Relaxed surfaces of CaNa3BiTe3Cs4 (C2/m)

Miller indices refer to the conventional cell with roughly a = 14.7 Å, b = 14.7 Å, c = 8.5 Å, beta = 90.0°. A slab's termination, or an adsorbate's site, needn't be the most stable one. Unless it was free, the lattice is the bulk crystal's, which may come from another functional.

A (001) slab (4 Bi, 4 Ca, 16 Cs, 12 Na and 12 Te atoms), relaxed in r2SCAN+rVV10:
48
Lattice="10.4001 0 0 0.0019 10.4001 0 0 0 30.9637" pbc="T T F"
Cs 6.43 1.27 7.898
Cs 1.365 1.365 7.876
Cs 1.271 6.43 7.898
Cs 6.522 6.521 7.948
Te 3.928 3.927 9.205
Bi 9.135 9.134 9.197
Te 9.066 3.872 9.298
Te 3.873 9.065 9.298
Ca 9.095 1.306 11.047
Na 3.896 1.355 11.042
Na 1.356 3.896 11.042
Na 6.444 3.949 11.042
Na 3.95 6.443 11.042
Ca 1.308 9.095 11.047
Na 9.052 6.509 11.054
Na 6.511 9.05 11.054
Te 6.524 1.335 12.799
Te 1.337 6.523 12.799
Bi 1.279 1.278 12.85
Te 6.472 6.471 12.867
Cs 3.897 3.896 14.171
Cs 9.106 3.961 14.218
Cs 9.044 9.043 14.229
Cs 3.963 9.105 14.218
Cs 6.438 1.294 16.745
Cs 1.356 1.356 16.734
Cs 1.295 6.437 16.745
Cs 6.503 6.502 16.793
Te 3.928 3.928 18.097
Bi 9.122 9.12 18.113
Te 9.064 3.875 18.165
Te 3.877 9.063 18.165
Na 3.89 1.348 19.91
Ca 9.093 1.303 19.917
Na 1.349 3.89 19.91
Na 6.45 3.955 19.922
Na 3.957 6.449 19.922
Na 9.045 6.502 19.922
Na 6.504 9.043 19.922
Ca 1.305 9.093 19.917
Te 6.527 1.333 21.665
Te 1.334 6.527 21.665
Bi 1.265 1.265 21.766
Te 6.473 6.471 21.759
Cs 3.878 3.877 23.016
Cs 9.13 3.969 23.066
Cs 9.036 9.034 23.088
Cs 3.97 9.129 23.066

A (110) slab (2 Bi, 2 Ca, 8 Cs, 6 Na and 6 Te atoms), relaxed in r2SCAN+rVV10:
24
Lattice="8.5354 0 0 0.002 10.4001 0 0 0 24.306" pbc="T T F"
Cs 5.784 3.89 8.004
Cs 5.662 9.125 7.981
Na 0.667 6.45 8.175
Na 0.649 1.355 8.292
Te 2.126 3.927 8.373
Te 2.009 9.073 8.425
Te 6.985 6.516 10.539
Bi 6.944 1.296 10.617
Na 0.171 3.908 10.777
Ca 0.14 9.091 10.843
Cs 3.164 1.37 11.016
Cs 3.151 6.437 11.043
Cs 5.39 3.967 13.263
Cs 5.378 9.034 13.29
Ca 8.401 1.313 13.463
Na 8.371 6.495 13.529
Bi 1.597 9.108 13.689
Te 1.557 3.888 13.767
Te 6.533 1.331 15.881
Te 6.416 6.477 15.933
Na 7.892 9.049 16.014
Na 7.874 3.954 16.131
Cs 2.88 1.279 16.325
Cs 2.757 6.514 16.302

A (001) slab (6 Bi, 6 Ca, 24 Cs, 18 Na and 18 Te atoms), relaxed in r2SCAN+rVV10 with the first 24 atoms held:
72
Lattice="10.4001 0 0 0.0019 10.4001 0 0 0 39.4991" pbc="T T F"
Cs 6.436 1.293 16.725
Cs 1.359 1.359 16.726
Cs 1.295 6.436 16.725
Cs 6.503 6.502 16.783
Te 3.931 3.93 17.992
Bi 9.11 9.108 17.998
Te 9.061 3.885 18.067
Te 3.887 9.061 18.067
Ca 9.096 1.301 19.75
Na 3.888 1.351 19.736
Na 1.351 3.888 19.736
Na 6.447 3.951 19.75
Na 3.952 6.446 19.75
Ca 1.303 9.096 19.75
Na 9.047 6.509 19.763
Na 6.51 9.046 19.763
Te 6.512 1.336 21.432
Te 1.337 6.512 21.432
Bi 1.289 1.288 21.501
Te 6.468 6.467 21.507
Cs 3.896 3.895 22.717
Cs 9.104 3.961 22.774
Cs 9.04 9.038 22.773
Cs 3.962 9.103 22.774
Cs 6.443 1.283 7.844
Cs 1.376 1.376 7.819
Cs 1.284 6.443 7.844
Cs 6.535 6.533 7.891
Te 3.939 3.938 9.148
Bi 9.15 9.148 9.141
Te 9.078 3.882 9.244
Te 3.884 9.077 9.244
Ca 9.109 1.319 10.995
Na 3.906 1.369 10.988
Na 1.369 3.905 10.988
Na 6.454 3.961 10.987
Na 3.962 6.453 10.987
Na 9.064 6.519 10.995
Ca 1.321 9.109 10.995
Na 6.521 9.062 10.995
Te 6.536 1.348 12.745
Te 1.349 6.536 12.745
Bi 1.292 1.292 12.808
Te 6.483 6.482 12.81
Cs 3.912 3.911 14.099
Cs 9.116 3.976 14.149
Cs 3.978 9.115 14.149
Cs 9.052 9.051 14.143
Cs 1.346 1.346 25.356
Cs 6.421 1.282 25.35
Cs 1.283 6.421 25.35
Cs 6.487 6.486 25.4
Te 3.915 3.915 26.689
Bi 9.107 9.105 26.691
Te 9.05 3.861 26.754
Te 3.863 9.049 26.754
Na 3.878 1.334 28.504
Ca 9.078 1.288 28.504
Na 1.335 3.877 28.504
Na 6.436 3.943 28.512
Na 3.945 6.436 28.512
Na 9.029 6.491 28.511
Na 6.493 9.028 28.511
Ca 1.289 9.077 28.504
Te 6.515 1.32 30.255
Te 1.321 6.515 30.255
Bi 1.249 1.249 30.358
Te 6.46 6.459 30.352
Cs 3.864 3.863 31.608
Cs 9.114 3.954 31.655
Cs 9.022 9.021 31.68
Cs 3.956 9.114 31.655
